Relaxed surfaces of HfTi5N6 (C2/m)

Miller indices refer to the conventional cell with roughly a = 5.3 Å, b = 9.2 Å, c = 5.3 Å, beta = 109.4°. A slab's termination, or an adsorbate's site, needn't be the most stable one. Unless it was free, the lattice is the bulk crystal's, which may come from another functional.

A (131) slab (4 Hf, 24 N and 20 Ti atoms), relaxed in r2SCAN:
48
Lattice="6.7879 0 0 -2.7027 8.1366 0 0 0 21.5041" pbc="T T F"
N 4.049 1.341 7.495
N 1.406 2.724 7.506
N -1.353 4.103 7.494
N 2.725 5.422 7.496
N 0.014 6.781 7.503
N -2.687 8.099 7.498
Hf -0.662 2.033 7.556
Ti 2.091 0.626 7.667
Ti 3.363 3.4 7.673
Ti 0.672 4.806 7.684
Ti -1.99 6.113 7.678
Ti 2.022 7.424 7.668
N 2.052 0.676 9.616
N -0.669 2.033 9.624
Ti 0.011 0.007 9.725
Ti 4.087 1.36 9.711
Ti 1.363 2.71 9.727
N 3.416 3.357 9.658
Ti -1.33 4.064 9.731
N 0.656 4.732 9.673
Hf 2.728 5.422 9.724
N -1.993 6.11 9.665
Ti -0.001 6.771 9.691
N 2.048 7.493 9.654
Hf 2.05 0.674 11.78
N 4.122 1.364 11.831
Ti 6.107 2.032 11.773
N 1.361 2.74 11.846
Ti 3.414 3.386 11.777
Ti 0.691 4.736 11.793
Ti -2.022 6.089 11.779
Ti 2.075 7.462 11.813
N 4.068 8.123 11.839
N -1.342 4.063 11.88
N 2.725 5.42 11.888
N 0.027 6.74 11.85
Ti 4.105 1.291 13.82
Ti 1.415 2.696 13.831
Ti 2.687 5.47 13.837
Ti 0.053 6.809 13.836
Ti 4.064 8.12 13.826
Hf -1.349 4.063 13.948
N 2.053 0.675 14.008
N -0.657 1.993 14.01
N 3.372 3.373 13.998
N 0.729 4.755 14.009
N -2.026 6.134 14.006
N 2.061 7.452 14.001

A (131) slab with H added as an adsorbate (1 H, 4 Hf, 24 N and 20 Ti atoms), relaxed in r2SCAN with the first 24 atoms held:
49
Lattice="6.7879 0 0 -2.7027 8.1366 0 0 0 21.5041" pbc="T T F"
N 4.049 1.341 6.245
N -1.353 4.103 6.244
N 2.725 5.422 6.246
N -2.687 8.099 6.248
Hf -0.662 2.033 6.306
N 1.406 2.724 6.256
N 0.014 6.781 6.253
Ti 2.091 0.626 6.417
Ti 3.363 3.4 6.423
Ti 0.672 4.806 6.434
Ti -1.99 6.113 6.428
Ti 2.022 7.424 6.418
N 2.052 0.676 8.366
N -0.669 2.033 8.374
N 3.416 3.357 8.408
N 0.656 4.732 8.423
N -1.993 6.11 8.415
Ti -0.001 6.771 8.441
N 2.048 7.493 8.404
Ti 0.011 0.007 8.475
Ti 4.087 1.36 8.461
Ti 1.363 2.71 8.477
Ti -1.33 4.064 8.481
Hf 2.728 5.422 8.474
Hf 2.041 0.678 10.523
Ti 6.087 2.091 10.526
Ti 3.48 3.414 10.544
Ti 0.627 4.711 10.546
Ti -1.988 6.031 10.531
N 4.118 1.366 10.588
N 1.372 2.745 10.601
N -1.336 4.061 10.628
N 2.72 5.42 10.644
N 0.034 6.744 10.608
Ti 2.089 7.461 10.554
N 4.068 8.125 10.592
Ti 4.116 1.29 12.57
Ti 1.412 2.693 12.577
Ti 2.69 5.478 12.581
Ti 0.049 6.817 12.584
Ti 4.065 8.123 12.564
N 2.052 0.68 12.747
N -0.657 1.999 12.718
N 3.371 3.379 12.712
N 0.732 4.756 12.717
N -2.022 6.133 12.711
N 2.063 7.451 12.743
Hf -1.351 4.067 12.996
H -1.343 4.07 14.882

A (131) slab with H added as an adsorbate (1 H, 4 Hf, 24 N and 20 Ti atoms), relaxed in r2SCAN with the first 24 atoms held:
49
Lattice="6.7879 0 0 -2.7027 8.1366 0 0 0 21.5041" pbc="T T F"
N 4.049 1.341 6.245
N -1.353 4.103 6.244
N 2.725 5.422 6.246
N -2.687 8.099 6.248
Hf -0.662 2.033 6.306
N 1.406 2.724 6.256
N 0.014 6.781 6.253
Ti 2.091 0.626 6.417
Ti 3.363 3.4 6.423
Ti 0.672 4.806 6.434
Ti -1.99 6.113 6.428
Ti 2.022 7.424 6.418
N 2.052 0.676 8.366
N -0.669 2.033 8.374
N 3.416 3.357 8.408
N 0.656 4.732 8.423
N -1.993 6.11 8.415
Ti -0.001 6.771 8.441
N 2.048 7.493 8.404
Ti 0.011 0.007 8.475
Ti 4.087 1.36 8.461
Ti 1.363 2.71 8.477
Ti -1.33 4.064 8.481
Hf 2.728 5.422 8.474
Hf 2.06 0.649 10.527
Ti -0.675 2.037 10.521
Ti 3.41 3.398 10.526
Ti 0.671 4.772 10.533
Ti -1.987 6.103 10.528
Ti 2.041 7.446 10.544
N 4.123 1.369 10.591
N 1.362 2.74 10.6
N -1.346 4.065 10.636
N 2.729 5.428 10.644
N 0.027 6.745 10.592
N 4.059 8.124 10.596
Ti 4.111 1.313 12.576
Ti 1.41 2.691 12.569
Ti 2.676 5.469 12.584
Ti 4.065 8.134 12.574
N 2.049 0.69 12.745
N 3.37 3.386 12.743
Hf -1.343 4.08 12.71
N 0.735 4.748 12.706
N 4.743 6.141 12.713
N 2.063 7.461 12.717
N -0.658 2.005 12.76
Ti 0.035 6.852 12.82
H 0.014 6.732 14.572

A (131) slab with Cl added as an adsorbate (1 Cl, 4 Hf, 24 N and 20 Ti atoms), relaxed in r2SCAN with the first 24 atoms held:
49
Lattice="6.7879 0 0 -2.7027 8.1366 0 0 0 21.5041" pbc="T T F"
N 4.049 1.341 6.245
N -1.353 4.103 6.244
N 2.725 5.422 6.246
N -2.687 8.099 6.248
Hf -0.662 2.033 6.306
N 1.406 2.724 6.256
N 0.014 6.781 6.253
Ti 2.091 0.626 6.417
Ti 3.363 3.4 6.423
Ti 0.672 4.806 6.434
Ti -1.99 6.113 6.428
Ti 2.022 7.424 6.418
N 2.052 0.676 8.366
N -0.669 2.033 8.374
N 3.416 3.357 8.408
N 0.656 4.732 8.423
N -1.993 6.11 8.415
Ti -0.001 6.771 8.441
N 2.048 7.493 8.404
Ti 0.011 0.007 8.475
Ti 4.087 1.36 8.461
Ti 1.363 2.71 8.477
Ti -1.33 4.064 8.481
Hf 2.728 5.422 8.474
Hf 2.041 0.678 10.522
Ti 6.088 2.087 10.522
Ti 3.477 3.414 10.542
Ti 0.63 4.713 10.544
Ti -1.99 6.036 10.527
N 4.118 1.366 10.585
N 1.372 2.745 10.599
N 2.719 5.421 10.642
N 0.034 6.744 10.606
Ti 2.089 7.463 10.553
N 4.068 8.125 10.591
N -1.336 4.062 10.656
Ti 4.115 1.291 12.567
Ti 1.412 2.693 12.574
Ti 2.689 5.479 12.578
Ti 0.051 6.818 12.58
Ti 4.065 8.123 12.565
N 2.052 0.68 12.745
N -0.656 1.999 12.702
N 3.37 3.38 12.697
N 0.733 4.757 12.704
N -2.022 6.135 12.695
N 2.064 7.452 12.741
Hf -1.352 4.068 12.998
Cl -1.346 4.071 15.398

A (131) slab with Cl added as an adsorbate (1 Cl, 4 Hf, 24 N and 20 Ti atoms), relaxed in r2SCAN with the first 24 atoms held:
49
Lattice="6.7879 0 0 -2.7027 8.1366 0 0 0 21.5041" pbc="T T F"
N 4.049 1.341 6.245
N -1.353 4.103 6.244
N 2.725 5.422 6.246
N -2.687 8.099 6.248
Hf -0.662 2.033 6.306
N 1.406 2.724 6.256
N 0.014 6.781 6.253
Ti 2.091 0.626 6.417
Ti 3.363 3.4 6.423
Ti 0.672 4.806 6.434
Ti -1.99 6.113 6.428
Ti 2.022 7.424 6.418
N 2.052 0.676 8.366
N -0.669 2.033 8.374
N 3.416 3.357 8.408
N 0.656 4.732 8.423
N -1.993 6.11 8.415
Ti -0.001 6.771 8.441
N 2.048 7.493 8.404
Ti 0.011 0.007 8.475
Ti 4.087 1.36 8.461
Ti 1.363 2.71 8.477
Ti -1.33 4.064 8.481
Hf 2.728 5.422 8.474
Hf 2.058 0.652 10.525
Ti -0.676 2.04 10.522
Ti 3.413 3.396 10.527
Ti 0.669 4.76 10.527
Ti -1.996 6.098 10.525
Ti 2.05 7.451 10.538
N 4.123 1.368 10.59
N 1.363 2.739 10.598
N -1.346 4.065 10.637
N 2.726 5.426 10.643
N 0.028 6.744 10.634
N 4.06 8.124 10.596
Ti 4.111 1.308 12.574
Ti 1.412 2.692 12.568
Ti 2.669 5.471 12.581
Ti 4.067 8.128 12.573
N 2.047 0.699 12.729
N 3.371 3.385 12.737
Hf -1.344 4.087 12.717
N 0.739 4.734 12.68
N 4.731 6.138 12.683
N 2.069 7.465 12.698
N -0.659 2.007 12.753
Ti 0.044 6.858 12.821
Cl -0.015 6.664 15.15

A (131) slab (4 Hf, 24 N and 20 Ti atoms), relaxed in HSE06+D4 with the first 24 atoms held:
48
Lattice="6.7879 0 0 -2.7027 8.1366 0 0 0 21.5041" pbc="T T F"
N 4.049 1.341 6.245
N -1.353 4.103 6.244
N 2.725 5.422 6.246
N -2.687 8.099 6.248
Hf -0.662 2.033 6.306
N 1.406 2.724 6.256
N 0.014 6.781 6.253
Ti 2.091 0.626 6.417
Ti 3.363 3.4 6.423
Ti 0.672 4.806 6.434
Ti -1.99 6.113 6.428
Ti 2.022 7.424 6.418
N 2.052 0.676 8.366
N -0.669 2.033 8.374
N 3.416 3.357 8.408
N 0.656 4.732 8.423
N -1.993 6.11 8.415
Ti -0.001 6.771 8.441
N 2.048 7.493 8.404
Ti 0.011 0.007 8.475
Ti 4.087 1.36 8.461
Ti 1.363 2.71 8.477
Ti -1.33 4.064 8.481
Hf 2.728 5.422 8.474
Hf 2.05 0.673 10.485
Ti 6.108 2.037 10.454
Ti 3.433 3.383 10.47
Ti 0.667 4.715 10.475
Ti -1.997 6.08 10.456
Ti 2.086 7.461 10.537
N 4.069 8.116 10.547
N 4.129 1.363 10.552
N 1.366 2.739 10.571
N -1.343 4.059 10.589
N 2.729 5.417 10.619
N 0.034 6.732 10.58
Ti 4.123 1.245 12.5
Ti 1.438 2.688 12.512
Ti 2.674 5.503 12.521
Ti 0.079 6.815 12.517
Ti 4.044 8.103 12.502
Hf 5.433 4.059 12.641
N 2.061 0.685 12.704
N -0.645 1.984 12.688
N 3.364 3.361 12.68
N 0.74 4.746 12.691
N -2.029 6.132 12.685
N 2.067 7.445 12.725

A (131) slab with H added as an adsorbate (1 H, 4 Hf, 24 N and 20 Ti atoms), relaxed in HSE06+D4 with the first 24 atoms held:
49
Lattice="6.7879 0 0 -2.7027 8.1366 0 0 0 21.5041" pbc="T T F"
N 4.049 1.341 6.245
N -1.353 4.103 6.244
N 2.725 5.422 6.246
N -2.687 8.099 6.248
Hf -0.662 2.033 6.306
N 1.406 2.724 6.256
N 0.014 6.781 6.253
Ti 2.091 0.626 6.417
Ti 3.363 3.4 6.423
Ti 0.672 4.806 6.434
Ti -1.99 6.113 6.428
Ti 2.022 7.424 6.418
N 2.052 0.676 8.366
N -0.669 2.033 8.374
N 3.416 3.357 8.408
N 0.656 4.732 8.423
N -1.993 6.11 8.415
Ti -0.001 6.771 8.441
N 2.048 7.493 8.404
Ti 0.011 0.007 8.475
Ti 4.087 1.36 8.461
Ti 1.363 2.71 8.477
Ti -1.33 4.064 8.481
Hf 2.728 5.422 8.474
Hf 2.044 0.677 10.479
Ti -0.697 2.104 10.465
Ti 3.5 3.406 10.486
Ti 0.613 4.703 10.485
Ti -1.975 6.021 10.471
Ti 2.093 7.476 10.494
N 4.126 1.37 10.555
N 1.378 2.749 10.577
N -1.333 4.062 10.602
N 2.727 5.422 10.622
N 0.044 6.738 10.588
N 4.068 8.122 10.563
Ti 4.129 1.254 12.495
Ti 1.442 2.703 12.507
Ti 2.681 5.509 12.512
Ti 0.069 6.819 12.512
Ti 4.057 8.117 12.493
N -0.647 1.99 12.646
N 3.362 3.372 12.644
N -2.023 6.14 12.641
N 2.054 0.692 12.693
N 0.749 4.751 12.655
N 2.075 7.452 12.687
Hf 5.434 4.065 12.914
H -1.349 4.073 14.806

A (131) slab with Cl added as an adsorbate (1 Cl, 4 Hf, 24 N and 20 Ti atoms), relaxed in HSE06+D4 with the first 24 atoms held:
49
Lattice="6.7879 0 0 -2.7027 8.1366 0 0 0 21.5041" pbc="T T F"
N 4.049 1.341 6.245
N -1.353 4.103 6.244
N 2.725 5.422 6.246
N -2.687 8.099 6.248
Hf -0.662 2.033 6.306
N 1.406 2.724 6.256
N 0.014 6.781 6.253
Ti 2.091 0.626 6.417
Ti 3.363 3.4 6.423
Ti 0.672 4.806 6.434
Ti -1.99 6.113 6.428
Ti 2.022 7.424 6.418
N 2.052 0.676 8.366
N -0.669 2.033 8.374
N 3.416 3.357 8.408
N 0.656 4.732 8.423
N -1.993 6.11 8.415
Ti -0.001 6.771 8.441
N 2.048 7.493 8.404
Ti 0.011 0.007 8.475
Ti 4.087 1.36 8.461
Ti 1.363 2.71 8.477
Ti -1.33 4.064 8.481
Hf 2.728 5.422 8.474
Hf 2.045 0.677 10.478
Ti -0.695 2.096 10.463
Ti 3.494 3.404 10.484
Ti 0.618 4.704 10.483
Ti -1.978 6.029 10.47
Ti 2.093 7.476 10.493
N 4.126 1.369 10.553
N 1.378 2.748 10.576
N -1.334 4.062 10.626
N 2.726 5.423 10.62
N 0.044 6.738 10.586
N 4.067 8.121 10.562
Ti 4.128 1.254 12.493
Ti 1.443 2.705 12.505
Ti 2.681 5.509 12.51
Ti 0.069 6.817 12.509
Ti 4.059 8.117 12.495
N -0.648 1.988 12.633
N 3.36 3.37 12.631
N 0.751 4.752 12.642
N -2.024 6.141 12.629
N 2.054 0.691 12.691
N 2.075 7.452 12.686
Hf 5.434 4.064 12.907
Cl -1.348 4.074 15.31
